Relaxed crystal structures

BaCe2EuO6 (Pmc21), relaxed in r2SCAN:
{"group": "Pmc2_1", "cell": {"a": 8.743, "b": 6.046, "c": 6.197}, "sites": [["Ba", "2a", 0, 0.2429, 0], ["Ce", "4c", 0.2593, 0.2457, 0.4628], ["Eu", "2b", 0.5, 0.2637, 0.9096], ["O", "2a", 0, 0.3235, 0.4423], ["O", "2b", 0.5, 0.123, 0.5202], ["O", "4c", 0.2175, 0.0632, 0.7762], ["O", "4c", 0.3234, 0.454, 0.1671]]}

BaLaMn2O6 (P4/mmm), relaxed in r2SCAN:
{"group": "P4/mmm", "cell": {"a": 3.903, "c": 7.793}, "sites": [["Ba", "1a", 0, 0, 0], ["La", "1b", 0, 0, 0.5], ["Mn", "2h", 0.5, 0.5, 0.252], ["O", "1c", 0.5, 0.5, 0], ["O", "1d", 0.5, 0.5, 0.5], ["O", "4i", 0, 0.5, 0.2686]]}

BaLaTi2O6 (P4/mmm), relaxed in r2SCAN:
{"group": "P4/mmm", "cell": {"a": 3.97, "c": 7.902}, "sites": [["Ba", "1a", 0, 0, 0], ["La", "1b", 0, 0, 0.5], ["Ti", "2h", 0.5, 0.5, 0.2531], ["O", "1c", 0.5, 0.5, 0], ["O", "1d", 0.5, 0.5, 0.5], ["O", "4i", 0, 0.5, 0.267]]}

NaBaTa2O6 (P4/mmm), relaxed in r2SCAN:
{"group": "P4/mmm", "cell": {"a": 4.022, "c": 8.055}, "sites": [["Ba", "1a", 0, 0, 0], ["Na", "1b", 0, 0, 0.5], ["Ta", "2h", 0.5, 0.5, 0.258], ["O", "1c", 0.5, 0.5, 0], ["O", "1d", 0.5, 0.5, 0.5], ["O", "4i", 0, 0.5, 0.2519]]}

NaBaOs2O6 (P4/mmm), relaxed in r2SCAN:
{"group": "P4/mmm", "cell": {"a": 3.913, "c": 7.992}, "sites": [["Ba", "1a", 0, 0, 0], ["Na", "1b", 0, 0, 0.5], ["Os", "2h", 0.5, 0.5, 0.2593], ["O", "1c", 0.5, 0.5, 0], ["O", "1d", 0.5, 0.5, 0.5], ["O", "4i", 0, 0.5, 0.2536]]}

NaBaW2O6 (P4/mmm), relaxed in r2SCAN:
{"group": "P4/mmm", "cell": {"a": 3.961, "c": 7.952}, "sites": [["Ba", "1a", 0, 0, 0], ["Na", "1b", 0, 0, 0.5], ["W", "2h", 0.5, 0.5, 0.2603], ["O", "1c", 0.5, 0.5, 0], ["O", "1d", 0.5, 0.5, 0.5], ["O", "4i", 0, 0.5, 0.256]]}

BaSrTa2O6 (P4/mmm), relaxed in r2SCAN:
{"group": "P4/mmm", "cell": {"a": 4.063, "c": 8.111}, "sites": [["Ba", "1a", 0, 0, 0], ["Sr", "1b", 0, 0, 0.5], ["Ta", "2h", 0.5, 0.5, 0.2532], ["O", "1c", 0.5, 0.5, 0], ["O", "1d", 0.5, 0.5, 0.5], ["O", "4i", 0, 0.5, 0.2569]]}

NaBaTa2O6 (Fm-3m), relaxed in r2SCAN:
{"group": "Fm-3m", "cell": {"a": 8.045}, "sites": [["Ba", "4a", 0, 0, 0], ["Na", "4b", 0.5, 0.5, 0.5], ["Ta", "8c", 0.25, 0.25, 0.25], ["O", "24d", 0, 0.25, 0.25]]}

BaSrV2O6 (Fm-3m), relaxed in r2SCAN:
{"group": "Fm-3m", "cell": {"a": 7.78}, "sites": [["Ba", "4a", 0, 0, 0], ["Sr", "4b", 0.5, 0.5, 0.5], ["V", "8c", 0.25, 0.25, 0.25], ["O", "24d", 0, 0.25, 0.25]]}

NaBaTa2O6 (P4/mmm), relaxed in r2SCAN:
{"group": "P4/mmm", "cell": {"a": 5.686, "c": 4.03}, "sites": [["Ba", "1a", 0, 0, 0], ["Na", "1c", 0.5, 0.5, 0], ["Ta", "2e", 0, 0.5, 0.5], ["O", "2f", 0, 0.5, 0], ["O", "4k", 0.2491, 0.2491, 0.5]]}

NaBaTa2O6 (P63/mmc), relaxed in r2SCAN:
{"group": "P6_3/mmc", "cell": {"a": 5.734, "c": 19.052}, "sites": [["Ba", "2a", 0, 0, 0], ["Ba", "2d", "1/3", "2/3", 0.75], ["Na", "4f", "1/3", "2/3", 0.1624], ["Ta", "4e", 0, 0, 0.1756], ["Ta", "4f", "1/3", "2/3", 0.5578], ["O", "6g", 0.5, 0, 0], ["O", "6h", 0.1526, 0.3052, 0.25], ["O", "12k", 0.8323, 0.6646, 0.1225]]}
